Relaxed structures: P63/mcm Ta5N6(0001) on F-43m AlSb(111)A

3 cells of Ta5N6(0001) on 4 of AlSb(111)A, with [01-10] along [10-1]; the film is strained by −2.7% and −2.7% in the plane and +2.1% along its normal. The learned potential PET-MAD placed the film on the substrate, for up to three pairs of terminations. DFT then relaxed up to 6 Å on each side of the interface, with the rest of the substrate held and the rest of the film rigid, and the same atoms of each slab alone.

The interface (28 Al, 54 N, 28 Sb and 45 Ta atoms), relaxed in r2SCAN+rVV10:
155
Lattice="8.7189 0 0 -4.3594 7.5508 0 0 0 53.76" pbc="T T F"
Al 0.002 5.039 7.026
Sb 4.36 2.517 7.762
Sb 0.002 2.628 8.137
Sb -2.088 6.24 8.139
Sb 2.092 6.245 8.136
Al 0.003 0.008 8.694
Al 4.361 0.185 9.017
Al 2.34 3.688 9.012
Al 6.38 3.685 9.012
Sb 0.001 0 11.469
Sb 4.36 0.008 11.666
Sb 2.188 3.77 11.662
Sb 6.532 3.77 11.662
Al 2.18 1.258 12.489
Al 6.539 1.258 12.489
Al 0 5.034 12.489
Al 4.359 5.034 12.489
Sb 2.18 1.258 15.158
Sb 6.539 1.258 15.158
Sb 0 5.034 15.158
Sb 4.359 5.034 15.158
Al 0 2.517 16.048
Al 4.359 2.517 16.048
Al -2.18 6.292 16.048
Al 2.18 6.292 16.048
Sb 0 2.517 18.718
Sb 4.359 2.517 18.718
Sb -2.18 6.292 18.718
Sb 2.18 6.292 18.718
Al 0 0 19.607
Al 4.359 0 19.607
Al -2.18 3.775 19.607
Al 2.18 3.775 19.607
Sb 0 0 22.277
Sb 4.359 0 22.277
Sb -2.18 3.775 22.277
Sb 2.18 3.775 22.277
Al 2.18 1.258 23.167
Al 6.539 1.258 23.167
Al 0 5.034 23.167
Al 4.359 5.034 23.167
Sb 2.097 1.222 25.84
Sb 6.615 1.202 25.83
Sb 4.353 5.116 25.838
Sb -0.014 5.035 25.869
Al 4.36 2.511 26.265
Al -0.018 2.558 26.843
Al -2.158 6.28 26.843
Al 2.136 6.264 26.848
Sb 4.37 2.541 28.907
Sb -0.038 2.386 29.521
Sb 2.285 6.347 29.527
Sb -2.286 6.372 29.527
Al 4.371 0.05 30.382
Al 2.183 3.737 30.388
Al 6.491 3.777 30.381
Ta 8.711 0.004 31.41
Ta 0.017 5.035 31.434
Ta 4.346 2.525 31.546
N 4.36 0.734 32.304
N 2.804 3.404 32.324
N 5.894 3.422 32.304
N 1.413 0.838 32.453
N 7.283 0.817 32.454
N 0.009 3.412 32.545
N -1.421 5.839 32.543
N 1.404 5.863 32.548
N 4.364 5.909 32.457
Ta 2.852 1.635 33.76
Ta -0.018 1.722 33.809
Ta 5.871 1.662 33.752
Ta -1.469 4.174 33.84
Ta 4.342 4.265 33.766
Ta -2.869 6.709 33.801
Ta -0.02 6.741 33.84
Ta 2.878 6.685 33.808
Ta 1.479 4.201 33.85
N 4.378 0.886 35.115
N 2.926 3.319 35.12
N 5.766 3.355 35.115
N 1.442 0.839 35.157
N 7.261 0.834 35.162
N 0.001 3.368 35.207
N -1.456 5.867 35.205
N 1.445 5.875 35.203
N 4.361 5.887 35.161
Ta 0.001 0.009 36.433
Ta 5.791 0.016 36.446
Ta 1.455 2.513 36.449
Ta 4.358 2.529 36.411
Ta -0.005 5.046 36.446
Ta 5.789 5.025 36.447
N 0.005 1.677 37.73
N 2.896 1.704 37.729
N 5.789 1.679 37.727
N -1.463 4.221 37.729
N 1.43 4.196 37.727
N 4.365 4.194 37.73
N -2.93 6.713 37.727
N 0.005 6.71 37.73
N 2.896 6.738 37.729
Ta 1.474 0.829 39.082
Ta 4.321 0.832 39.08
Ta 7.257 0.882 39.082
Ta -0.039 3.349 39.08
Ta 5.833 3.345 39.082
Ta 2.898 3.399 39.082
Ta -1.462 5.916 39.082
Ta 1.474 5.862 39.082
Ta 4.321 5.866 39.08
N 0.008 1.679 40.434
N 2.898 1.704 40.436
N 5.788 1.676 40.434
N -1.461 4.221 40.436
N 1.428 4.193 40.434
N 4.367 4.196 40.434
N -2.931 6.71 40.434
N 0.008 6.713 40.434
N 2.898 6.738 40.436
Ta 5.804 0.003 41.755
Ta 8.711 0.007 41.752
Ta 1.445 2.52 41.755
Ta 4.352 2.524 41.752
Ta -0.008 5.041 41.752
Ta 5.804 5.037 41.755
N 1.434 0.844 43.051
N 7.265 0.838 43.052
N 4.356 0.858 43.053
N -0.003 3.375 43.053
N 2.905 3.355 43.052
N 5.793 3.361 43.051
N -1.454 5.872 43.052
N 1.433 5.878 43.051
N 4.356 5.892 43.053
Ta -0.022 1.725 44.391
Ta 2.869 1.654 44.391
Ta 5.846 1.678 44.392
Ta -1.49 4.171 44.391
Ta 1.487 4.195 44.392
Ta 4.337 4.242 44.391
Ta -2.872 6.711 44.392
Ta 2.869 6.688 44.391
Ta -0.022 6.759 44.391
N 1.402 0.834 45.768
N 7.291 0.817 45.769
N 4.36 0.889 45.761
N 2.932 3.334 45.769
N 0.001 3.406 45.761
N 5.761 3.351 45.768
N -1.428 5.851 45.769
N 1.402 5.868 45.768
N 4.36 5.923 45.761
Ta 8.712 0.004 46.715
Ta 4.353 2.521 46.715
Ta -0.007 5.038 46.715

The strained slab of P63/mcm Ta5N6(0001) alone (54 N and 45 Ta atoms), relaxed in r2SCAN+rVV10:
99
Lattice="8.7189 0 0 -4.3594 7.5508 0 0 0 28.8" pbc="T T F"
Ta 4.361 2.516 6.817
Ta 0.001 5.033 6.817
Ta -4.358 7.55 6.817
N 1.424 0.833 7.765
N 7.287 0.813 7.765
N 4.371 0.869 7.767
N 2.927 3.33 7.765
N 5.784 3.35 7.765
N 0.012 3.386 7.767
N -1.432 5.847 7.765
N 1.424 5.867 7.765
N 4.371 5.903 7.767
Ta 2.876 1.64 9.132
Ta -0.012 1.726 9.134
Ta 5.864 1.668 9.129
Ta -1.484 4.157 9.132
Ta 1.505 4.185 9.129
Ta 4.348 4.243 9.134
Ta -2.855 6.702 9.129
Ta 2.876 6.674 9.132
Ta -0.012 6.76 9.134
N 1.439 0.831 10.483
N 7.278 0.819 10.494
N 4.375 0.86 10.492
N 2.918 3.335 10.494
N 5.799 3.348 10.483
N 0.015 3.377 10.492
N -1.441 5.852 10.494
N 1.44 5.865 10.483
N 4.375 5.894 10.492
Ta 0.009 0.011 11.751
Ta 1.443 2.505 11.77
Ta 4.369 2.528 11.751
Ta 0.009 5.045 11.751
Ta 5.802 5.022 11.77
Ta 1.443 7.539 11.77
N 0.009 1.673 13.048
N 2.9 1.7 13.047
N 5.792 1.675 13.045
N -1.46 4.217 13.047
N 1.433 4.192 13.045
N 4.368 4.19 13.048
N -2.926 6.709 13.045
N 0.009 6.707 13.048
N 2.9 6.734 13.047
Ta 1.477 0.825 14.399
Ta 4.324 0.828 14.398
Ta 7.26 0.878 14.4
Ta -0.035 3.345 14.398
Ta 5.836 3.342 14.399
Ta 2.901 3.395 14.4
Ta -1.459 5.912 14.4
Ta 1.477 5.858 14.399
Ta 4.324 5.862 14.398
N 0.011 1.675 15.752
N 2.902 1.7 15.754
N 5.791 1.672 15.752
N -1.458 4.217 15.754
N 1.432 4.189 15.752
N 4.37 4.192 15.752
N -2.928 6.706 15.752
N 0.011 6.709 15.752
N 2.902 6.734 15.754
Ta 5.808 0 17.073
Ta 8.715 0.003 17.07
Ta 1.448 2.517 17.073
Ta 4.355 2.52 17.07
Ta -0.004 5.037 17.07
Ta 5.808 5.033 17.073
N 1.437 0.841 18.369
N 7.268 0.834 18.37
N 4.36 0.854 18.37
N 0 3.371 18.37
N 2.909 3.351 18.37
N 5.796 3.357 18.369
N -1.451 5.868 18.37
N 1.437 5.874 18.369
N 4.36 5.888 18.37
Ta 2.873 1.65 19.709
Ta -0.019 1.721 19.709
Ta 5.85 1.674 19.71
Ta -1.487 4.167 19.709
Ta 1.49 4.191 19.71
Ta 4.341 4.238 19.709
Ta -2.869 6.708 19.71
Ta 2.873 6.684 19.709
Ta -0.019 6.755 19.709
N 1.405 0.83 21.086
N 7.294 0.813 21.087
N 4.363 0.885 21.079
N 2.935 3.33 21.087
N 5.764 3.347 21.086
N 0.004 3.402 21.079
N -1.425 5.847 21.087
N 1.405 5.864 21.086
N 4.364 5.919 21.079
Ta 8.715 0 22.033
Ta 4.356 2.517 22.033
Ta -0.003 5.034 22.033

The interface (28 Al, 54 N, 28 Sb and 45 Ta atoms), relaxed in r2SCAN+rVV10:
155
Lattice="8.7189 0 0 -4.3594 7.5508 0 0 0 53.76" pbc="T T F"
Sb 4.359 2.458 6.561
Sb -2.126 6.327 6.566
Sb 2.126 6.329 6.569
Al 4.357 0.007 7.729
Al 2.756 4.11 7.801
Al 5.966 4.109 7.803
Al 4.362 6.901 7.802
Sb 0.003 0.021 10.391
Sb 4.361 0.006 10.409
Sb -2.167 3.775 10.392
Sb 2.175 3.778 10.392
Al 2.193 1.262 11.279
Al 6.529 1.259 11.278
Al 4.364 5.043 11.289
Al 0.002 5.053 11.278
Sb 2.18 1.258 13.958
Sb 6.539 1.258 13.958
Sb 0 5.034 13.958
Sb 4.359 5.034 13.958
Al 0 2.517 14.847
Al 4.359 2.517 14.847
Al -2.18 6.292 14.847
Al 2.18 6.292 14.847
Sb 0 2.517 17.517
Sb 4.359 2.517 17.517
Sb -2.18 6.292 17.517
Sb 2.18 6.292 17.517
Al 0 0 18.407
Al 4.359 0 18.407
Al -2.18 3.775 18.407
Al 2.18 3.775 18.407
Sb 0 0 21.076
Sb 4.359 0 21.076
Sb -2.18 3.775 21.076
Sb 2.18 3.775 21.076
Al 2.18 1.258 21.966
Al 6.539 1.258 21.966
Al 0 5.034 21.966
Al 4.359 5.034 21.966
Sb 2.18 1.258 24.636
Sb 6.539 1.258 24.636
Sb 0 5.034 24.636
Sb 4.359 5.034 24.636
Al 4.356 2.545 25.393
Al 2.158 6.294 25.523
Al 0.003 2.502 25.574
Al -2.172 6.278 25.556
Sb 4.676 2.363 28.01
Sb -2.158 6.186 28.21
Sb 2.043 6.244 28.168
Sb 0.088 2.156 28.276
Al 2.234 3.65 28.694
Al -1.887 3.748 29.307
Al 4.314 7.143 29.339
Al -0.106 7.548 29.308
Sb 4.083 3.562 30.633
Ta 3.842 6.129 31.945
Ta 3.849 0.976 31.98
Ta -0.636 3.518 31.967
N 2.389 1.785 33.005
N 5.226 1.799 33.043
N -0.568 1.883 32.982
N -1.999 4.312 33.017
N 0.832 4.334 32.961
N 3.819 4.407 33.029
N -3.489 6.875 33.005
N -0.541 6.876 33.024
N 2.384 6.857 32.985
Ta 2.325 0.116 34.344
Ta 8.146 0.202 34.348
Ta 0.942 2.661 34.315
Ta -0.57 5.226 34.348
Ta 2.318 5.151 34.314
Ta 5.293 5.177 34.348
Ta 5.303 0.132 34.352
Ta 6.677 2.629 34.357
Ta 3.786 2.71 34.352
N -0.546 1.844 35.705
N 2.352 1.819 35.71
N 5.251 1.818 35.72
N -2.007 4.336 35.719
N 0.896 4.333 35.691
N 3.802 4.362 35.711
N 2.361 6.844 35.705
N -3.473 6.859 35.706
N -0.555 6.87 35.716
Ta 3.808 0.99 36.933
Ta -0.548 3.517 36.925
Ta 3.806 6.03 36.931
Ta 0.889 0.987 36.953
Ta 5.247 3.501 36.963
Ta 0.89 6.008 36.951
N 5.24 0.144 38.236
N 8.175 0.142 38.239
N 2.347 0.169 38.238
N 0.88 2.661 38.236
N 3.815 2.659 38.239
N 6.706 2.686 38.238
N -0.544 5.176 38.239
N 2.347 5.203 38.238
N 5.24 5.178 38.236
Ta -0.588 1.814 39.589
Ta 5.284 1.811 39.59
Ta 2.348 1.864 39.591
Ta 0.924 4.328 39.59
Ta 3.771 4.331 39.589
Ta -2.011 4.381 39.591
Ta -3.435 6.845 39.59
Ta -0.588 6.848 39.589
Ta 2.348 6.898 39.591
N 5.239 0.141 40.943
N 8.177 0.144 40.943
N 2.349 0.169 40.945
N 0.879 2.658 40.943
N 3.818 2.661 40.943
N 6.708 2.686 40.945
N -0.542 5.178 40.943
N 2.349 5.203 40.945
N 5.238 5.175 40.943
Ta 0.896 0.986 42.264
Ta 3.802 0.989 42.261
Ta -0.557 3.506 42.261
Ta 5.255 3.502 42.264
Ta 0.896 6.019 42.264
Ta 3.802 6.023 42.261
N -0.553 1.84 43.561
N 2.356 1.82 43.561
N 5.244 1.827 43.56
N -2.003 4.337 43.561
N 0.884 4.343 43.56
N 3.807 4.357 43.561
N -3.475 6.86 43.56
N -0.553 6.874 43.561
N 2.356 6.854 43.561
Ta 2.32 0.119 44.9
Ta 5.297 0.143 44.901
Ta 8.147 0.19 44.9
Ta 6.679 2.636 44.9
Ta 0.938 2.66 44.901
Ta 3.788 2.707 44.9
Ta -0.572 5.224 44.9
Ta 2.32 5.153 44.9
Ta 5.297 5.177 44.901
N 2.382 1.799 46.277
N 5.212 1.816 46.277
N -0.549 1.871 46.27
N -1.977 4.316 46.277
N 0.852 4.333 46.277
N 3.811 4.388 46.27
N 2.382 6.833 46.277
N -3.507 6.85 46.277
N -0.549 6.905 46.27
Ta 3.803 0.986 47.224
Ta -0.556 3.503 47.224
Ta 3.803 6.02 47.224
